Relaxed structures: amorphous Fe75Co15P10

A learned potential made each cell by melting and quenching, and DFT then relaxed it at 0 K.

A cell of the glass, with its volume free (Co14Fe73P10), relaxed in r2SCAN:
97
Lattice="10.474 0 0 0 10.474 0 0 0 10.474" pbc="T T T"
Fe 4.534 0.082 0.007
Fe 5.898 3.966 0.171
Fe 10.136 1.21 0.453
Fe 8.169 2.533 0.549
Fe 3.062 6.577 0.513
Fe 6.308 8.87 0.584
Co 1.489 2.759 0.778
Co 5.519 6.375 0.793
Fe 7.86 4.971 1.097
Fe 2.434 0.105 1.237
Fe 1.155 5.271 1.325
Fe 7.002 0.609 1.521
Co 3.591 4.42 1.5
Co 9.601 6.48 1.543
Fe 3.932 8.543 1.682
Fe 8.763 9.16 1.659
Fe 5.445 2.381 1.836
Fe 1.145 7.83 1.947
P 0.374 10.107 1.938
Fe 9.871 3.558 2.029
Fe 7.233 7.109 2.246
P 4.75 0.112 2.353
Fe 3.231 2.047 2.464
Co 6.024 4.73 2.571
Fe 9.05 0.994 2.845
Co 0.912 1.543 2.909
Fe 7.525 2.892 2.898
Fe 2.574 5.976 3.141
Fe 4.859 6.895 3.081
Fe 6.779 9.359 3.199
Fe 1.645 3.743 3.318
Co 0.111 5.517 3.494
Fe 9.167 7.518 3.675
P 2.76 8.226 3.715
Fe 4.149 3.933 3.911
Fe 8.142 5.23 3.92
Co 0.192 9.595 3.992
Fe 2.691 0.151 4.101
Fe 5.312 1.417 4.215
Fe 4.659 9.198 4.34
Fe 9.533 3.123 4.411
P 5.757 5.555 4.659
Fe 0.937 7.361 4.716
P 8.526 9.515 4.757
Fe 6.707 7.625 4.918
P 0.553 1.198 5.021
Fe 7.82 1.28 4.954
Fe 2.693 2.381 5.1
Fe 6.54 3.459 5.129
Fe 3.739 6.812 5.324
Fe 1.939 5.088 5.58
Fe 9.836 5.449 5.731
Fe 6.423 9.915 5.806
Fe 2.462 8.918 6.048
Co 4.197 0.343 6.186
P 4.69 2.542 6.223
Co 0.696 3.225 6.22
Fe 8.833 7.65 6.174
Fe 4.289 4.722 6.278
Fe 0.066 9.585 6.319
Fe 7.14 5.638 6.546
Co 9.596 1.516 6.677
Fe 8.53 3.597 6.651
Fe 4.839 8.408 6.803
Fe 0.671 7.122 7.021
Fe 1.778 0.874 7.065
Fe 6.758 1.697 7.088
Fe 8.25 10.116 7.269
P 5.133 6.315 7.641
Fe 2.737 3.318 7.725
Fe 0.665 4.903 7.842
Fe 7.036 7.962 7.998
Fe 5.6 3.693 8.091
Fe 2.846 6.879 8.073
Fe 8.978 6.007 8.175
P 1.341 8.961 8.246
Co 4.304 1.524 8.272
Fe 3.483 9.742 8.258
Co 5.855 10.054 8.31
Fe 9.527 8.37 8.428
Fe 10.297 0.223 8.616
Fe 0.276 2.678 8.735
P 8.545 1.659 8.755
Fe 7.885 3.836 8.942
Fe 6.676 5.859 9.283
Fe 4.201 5.178 9.371
Fe 2.088 0.96 9.522
Fe 4.772 7.91 9.464
Fe 6.286 1.7 9.663
Fe 0.702 6.782 9.674
Fe 2.016 4.481 9.76
Fe 8.131 9.971 9.846
Fe 9.883 4.595 10.167
Co 2.511 8.696 10.161
Fe 3.837 2.673 10.26
Fe 8.308 7.402 10.313
Fe 0.162 9.111 10.446

A cell of the glass, with its volume free (Co16Fe77P10), relaxed in r2SCAN:
103
Lattice="10.6774 0 0 0 10.6774 0 0 0 10.6774" pbc="T T T"
Fe 7.804 6.127 0.14
Fe 5.499 4.976 0.258
P 7.07 8.382 0.287
Fe 2.959 4.333 0.352
Fe 9.383 1.753 0.45
Fe 4.576 0.703 0.667
Co 0.884 2.663 0.751
Fe 1.406 6.671 0.796
Fe 9.703 8.022 0.881
Fe 7.615 3.774 0.959
P 2.222 0.697 1.059
Fe 0.119 10.459 1.206
Fe 7.068 1.379 1.338
Fe 9.824 5.393 1.25
Fe 5.557 7.055 1.25
Fe 8.355 10.03 1.412
Fe 5.204 3.044 1.499
P 3.353 7.675 1.736
Fe 6.044 9.652 2.007
Co 1.28 4.647 2.168
Fe 2.971 2.52 2.29
Co 9.576 3.291 2.273
Co 3.822 5.42 2.296
Fe 1.322 8.653 2.347
Fe 3.599 9.977 2.347
Fe 7.796 7.354 2.42
Co 6.203 5.21 2.721
Co 5.117 1.201 3.016
Fe 10.462 6.933 2.952
Fe 9.511 1.071 3.117
Co 9.644 9.351 3.213
Fe 1.375 0.21 3.284
Fe 7.275 2.754 3.326
Fe 0.806 2.604 3.548
Fe 8.496 5.137 3.457
Fe 5.004 7.64 3.495
Fe 7.295 0.343 3.768
Fe 4.86 3.492 3.828
Fe 2.196 6.68 3.761
Fe 2.625 4.156 4.128
Co 7.075 8.733 4.241
Fe 0.214 4.889 4.346
P 5.062 10.026 4.295
Fe 3.098 8.934 4.401
Co 6.838 6.452 4.719
Fe 3.05 1.655 4.843
Fe 9.035 7.501 4.777
Fe 9.36 3.176 4.923
Co 4.494 5.784 4.891
Fe 0.548 8.824 4.858
Fe 6.847 4.055 5.192
Co 0.206 1.02 5.292
Fe 5.515 1.605 5.393
Fe 8.981 9.891 5.494
P 0.376 6.715 5.662
P 1.895 10.338 5.786
Fe 7.954 1.492 6.011
Fe 1.347 3.181 6.038
Co 8.824 5.583 5.986
Fe 6.521 10.061 6.053
Fe 4.156 3.847 6.195
Fe 2.174 5.451 6.158
Fe 5.116 7.873 6.166
Fe 2.406 7.831 6.361
Fe 4.063 10.233 6.625
Fe 7.568 7.868 6.756
Fe 6.333 5.545 6.928
P 10.048 2.173 6.957
P 6.287 3.01 7.193
Fe 8.463 3.745 7.345
Fe 10.027 7.998 7.4
Fe 1.962 1.288 7.489
Fe 10.663 4.961 7.546
Fe 10.403 0.012 7.559
Fe 3.993 6.032 7.583
Co 4.09 2.084 7.686
Fe 8.126 10.16 7.811
Fe 6.063 0.838 7.88
Fe 1.784 9.467 8.041
Fe 2.351 4.062 8.223
Fe 8.378 6.042 8.295
Fe 5.97 9.134 8.3
Fe 3.782 8.268 8.433
Fe 1.697 6.815 8.65
Co 0.326 2.68 8.815
Fe 8.176 1.848 8.894
Fe 3.942 0.045 9.082
P 4.422 4.243 9.105
Fe 6.919 4.287 9.125
Fe 5.959 6.828 9.092
Fe 8.436 8.244 9.238
Fe 1.1 0.551 9.726
Co 10.211 6.414 9.693
Co 0.294 8.682 9.657
Fe 9.271 4.073 9.847
Fe 9.411 10.405 9.84
Fe 3.022 2.206 9.933
Fe 5.696 2.288 9.879
P 0.897 4.631 10.083
Fe 6.762 10.598 10.114
Fe 3.636 6.57 10.274
Fe 4.785 8.921 10.609
Fe 2.388 9.057 10.595

A cell of the glass, with its volume free (Co14Fe73P10), relaxed in r2SCAN:
97
Lattice="10.4809 0 0 0 10.4809 0 0 0 10.4809" pbc="T T T"
P 5.661 3.683 0.009
P 0.924 8.869 0.095
Fe 10.025 5.782 0.396
Fe 7.815 4.053 0.592
Fe 3.975 5.13 0.579
Fe 5.275 7.523 0.555
Co 7.81 6.763 0.733
Co 3.256 8.881 0.664
Fe 10.233 3.487 0.786
Fe 2.087 6.833 0.849
Fe 8.391 1.468 1.005
Fe 7.178 9.266 1.007
Fe 5.917 1.225 1.171
Co 2.267 3.149 1.2
Fe 0.606 1.314 1.313
Fe 9.512 9.83 1.356
Fe 3.303 0.93 1.738
Fe 6.081 5.277 1.917
Fe 10.336 7.566 1.912
Fe 4.608 3.175 2.034
Fe 5.038 9.5 2.034
Co 1.474 9.674 2.127
P 6.575 7.484 2.448
Fe 0.723 5.049 2.458
P 3.002 5.194 2.603
Fe 8.689 5.348 2.65
Co 9.053 2.91 2.787
Fe 4.373 7.124 2.83
Fe 7.493 0.517 3.107
Fe 2.049 7.343 3.187
Fe 8.472 8.532 3.163
Co 9.847 0.578 3.325
Co 0.774 2.773 3.254
Fe 6.778 2.981 3.256
Fe 4.915 0.98 3.5
Fe 3.005 3.05 3.726
P 1.79 0.791 3.763
Fe 3.343 9.432 3.808
Fe 4.745 4.959 4.1
Fe 10.241 6.594 4.138
Fe 6.135 9.018 4.123
Fe 0.274 9.059 4.146
Fe 6.466 6.459 4.561
P 4.981 2.826 4.835
Fe 1.936 5.231 4.846
Fe 10.23 4.114 4.921
Fe 8.826 2.128 5.095
P 8.459 5.471 5.132
Fe 4.102 7.459 5.271
Fe 6.434 1.14 5.382
P 1.541 7.458 5.387
Co 8.561 7.771 5.364
Fe 8.459 10.096 5.363
Fe 0.398 0.537 5.6
Fe 1.538 2.675 5.607
Fe 3.428 1.232 5.671
Fe 6.686 4.02 5.776
P 4.824 9.872 5.798
Fe 3.62 4.174 6.154
Fe 2.616 9.333 6.245
Fe 6.451 8.28 6.389
Fe 10.188 6.323 6.721
Fe 0.341 8.761 6.949
Fe 7.455 6.197 7.039
Fe 8.937 4.166 7.064
Fe 5.096 6.116 7.098
Fe 5.195 2.515 7.217
Fe 7.7 1.927 7.275
Fe 1.346 4.533 7.333
Fe 2.574 6.631 7.26
Fe 10.436 2.371 7.385
Co 9.321 0.236 7.473
Co 6.437 10.341 7.584
Fe 1.516 0.491 7.688
Fe 8.599 8.405 7.675
Fe 4.471 8.506 7.737
Fe 2.723 2.561 7.87
Fe 4.056 0.439 8.041
Fe 6.832 4.016 8.335
Fe 4.175 4.467 8.6
Co 2.331 8.847 8.738
Fe 0.654 6.989 8.944
P 10.247 4.391 8.985
Fe 8.586 6.031 8.997
Fe 6.612 8.095 9.057
Fe 8.904 2.411 9.337
Co 6.424 1.801 9.378
Fe 3.732 6.862 9.359
Co 1.1 2.475 9.529
Fe 7.826 10.411 9.493
Fe 10.32 0.286 9.588
Fe 6.14 5.795 9.662
Fe 1.941 4.737 9.814
Fe 2.377 0.504 10.046
Fe 3.912 2.317 10.036
Fe 9.162 8.299 10.022
Co 5.027 10.034 9.989

A cell of the glass, with its volume free (Co16Fe77P10), relaxed in r2SCAN:
103
Lattice="10.6674 0 0 0 10.6674 0 0 0 10.6674" pbc="T T T"
Fe 3.628 1.455 0.086
Co 6.27 9.279 0.131
Fe 10.219 1.892 0.245
P 8.74 8.541 0.398
Fe 9.556 5.969 0.621
Co 0.286 8.22 0.553
Fe 4.005 9.916 0.61
P 4.862 7.623 0.763
Co 5.208 5.151 0.909
Fe 5.953 0.868 1.214
Fe 7.088 7.233 1.209
Fe 8.989 3.68 1.28
Fe 1.709 1.501 1.505
Fe 1.03 3.923 1.534
P 1.85 9.825 1.51
Fe 2.763 7.755 1.584
Fe 10.186 10.394 1.559
Fe 6.644 3.21 1.843
Fe 3.003 5.363 1.846
Fe 8.368 1.394 2.029
Fe 4.112 2.923 2.136
P 0.791 6.461 2.149
Fe 7.585 9.701 2.161
Fe 7.5 5.425 2.577
Fe 5.247 9.12 2.64
Fe 9.195 7.654 2.666
Co 3.723 0.602 2.818
Fe 5.075 6.437 2.923
Fe 10.454 2.204 3.021
Co 0.774 8.57 2.964
Fe 9.884 4.998 3.052
Fe 6.372 1.186 3.542
Fe 1.182 0.224 3.572
Co 2.142 2.4 3.809
Fe 8.288 3.274 3.832
Fe 2.522 6.755 3.77
Fe 9.375 10.201 3.81
Co 1.431 4.617 3.869
Fe 2.902 9.268 3.932
Co 5.985 3.858 4.016
Fe 3.796 4.433 4.039
Fe 6.891 7.971 4.028
Fe 0.117 6.739 4.52
Fe 4.325 2.099 4.786
Fe 8.406 6.019 4.85
Fe 4.41 7.692 4.872
Fe 4.974 10.228 4.864
Co 8.709 1.333 5.049
P 9.126 8.299 5.037
Co 10.402 3.569 5.122
Co 0.622 9.331 5.299
Fe 5.94 5.971 5.352
Fe 7.282 10.069 5.59
Fe 2.743 0.443 5.697
Fe 0.304 1.254 5.699
Fe 6.529 1.918 5.829
P 1.956 7.665 5.771
P 7.266 4.113 5.9
Fe 3.286 5.686 5.932
Fe 2.364 3.219 6.048
Fe 1.006 5.408 6.303
Fe 4.883 3.982 6.531
Fe 5.785 8.48 6.617
Fe 9.403 10.054 6.667
Co 3.445 9.024 6.841
Fe 8.837 2.756 6.929
Fe 9.338 5.214 6.868
Fe 10.386 7.547 6.936
Fe 7.92 7.56 6.877
Fe 5.261 0.269 7.178
P 1.681 1.36 7.586
Fe 4.718 6.538 7.578
Fe 1.13 9.717 7.636
Fe 0.425 3.339 7.729
Fe 7.062 5.355 7.784
Fe 7.754 0.781 7.881
Fe 2.32 7.057 7.967
Fe 6.511 2.891 8.221
Co 2.707 4.664 8.188
Fe 3.929 2.466 8.276
Fe 10.082 1.063 8.474
Fe 7.168 9.232 8.521
Co 0.182 5.69 8.628
Fe 3.231 0.076 8.709
Fe 4.685 8.826 8.939
Co 5.053 4.677 9.002
Co 9.502 9.284 8.975
Fe 8.991 4.018 9.106
Fe 8.692 6.832 9.134
P 0.5 7.836 9.072
Fe 5.7 0.638 9.482
Fe 6.204 6.954 9.49
Fe 1.697 2.282 9.621
Fe 3.694 6.407 9.916
Fe 2.463 8.605 9.942
P 0.363 4.045 10.067
Fe 0.999 10.582 10.118
Fe 7.721 2.272 10.292
Fe 8.284 0.055 10.463
Fe 5.412 2.958 10.457
Fe 3.136 3.937 10.524
Fe 7.257 4.862 10.472
Fe 1.453 6.075 10.573
